Relaxed structures: β-Al0.5In0.5GaO3/β-Al0.5In0.25Ga1.25O3 on β-In0.25Ga1.75O3(001)

Each layer is strained to the substrate's lattice, and an alloy is one ordered cell. In a superlattice, the layers' middles were held while the interfaces relaxed.

A superlattice of the two layers (Al10Ga22In8O60), relaxed in r2SCAN:
100
Lattice="12.436 0 0 0 3.086 0 5.727 0 28.4887" pbc="T T T"
O 8.257 1.543 0.523
O 1.775 0 0.631
Ga 11.112 0 1.186
Ga 4.691 1.543 1.153
O 5.688 0 1.378
O 12.093 1.543 1.475
Al 1.487 1.543 1.734
In 7.791 0 1.829
O 3.321 1.543 2.401
O 9.844 0 2.592
O 1.332 0 3.135
O 7.717 1.543 3.353
Ga 3.214 0 3.799
Al 9.642 1.543 3.963
O 5.195 0 4.089
O 11.48 1.543 4.24
Ga 6.18 1.543 4.412
Ga 12.46 0 4.499
O 2.923 1.543 4.946
O 9.356 0 5.054
O 6.792 1.543 6.11
O 12.89 0 6.298
Ga 3.315 1.543 6.734
Ga 9.765 0 6.857
O 4.29 0 7.015
O 10.752 1.543 7.126
In 6.405 0 7.439
Al 12.58 1.543 7.407
O 1.97 1.543 8.028
O 8.462 0 8.216
O 12.412 0 8.781
O 6.346 1.543 8.976
Ga 14.303 0 9.437
Al 8.259 1.543 9.599
O 3.829 0 9.734
O 10.108 1.543 9.864
Ga 4.816 1.543 10.049
Ga 11.085 0 10.122
O 14.009 1.543 10.576
O 7.971 0 10.681
O 5.399 1.543 11.76
O 11.491 0 11.916
Ga 14.429 1.543 12.343
Ga 8.381 0 12.484
O 2.935 0 12.708
O 9.354 1.543 12.73
Al 11.165 1.543 13.011
In 5.064 0 13.104
O 13.032 1.543 13.563
O 7.114 0 13.864
O 10.961 0 14.375
O 5.062 1.543 14.641
In 13.026 0 15.091
Al 6.919 1.543 15.262
O 15.128 0 15.52
O 8.741 1.543 15.521
Ga 9.716 0 15.79
Ga 3.655 1.543 15.838
O 6.619 0 16.356
O 12.569 1.543 16.402
O 10.104 0 17.599
O 4.188 1.543 17.556
Ga 13.098 1.543 18.121
Ga 7.009 0 18.176
O 14.058 0 18.443
O 7.982 1.543 18.427
Al 9.799 1.543 18.692
In 16.174 0 18.875
O 11.674 1.543 19.293
O 5.79 0 19.613
O 9.609 0 20.086
O 16.162 1.543 20.405
In 11.661 0 20.823
Al 5.6 1.543 21.006
O 13.777 0 21.256
O 7.417 1.543 21.272
Ga 8.39 0 21.531
Ga 14.74 1.543 21.589
O 5.3 0 22.109
O 11.239 1.543 22.151
O 8.784 0 23.349
O 15.282 1.543 23.307
Ga 5.694 0 23.928
Ga 11.78 1.543 23.869
O 12.749 0 24.187
O 6.666 1.543 24.184
Al 8.485 1.543 24.453
In 14.862 0 24.631
O 10.361 1.543 25.056
O 16.919 0 25.374
O 8.292 0 25.839
O 14.857 1.543 26.154
In 10.335 0 26.595
Al 16.737 1.543 26.76
O 12.455 0 26.976
O 6.119 1.543 27.044
Ga 7.094 0 27.299
Ga 13.414 1.543 27.309
O 16.445 0 27.864
O 9.874 1.543 27.914
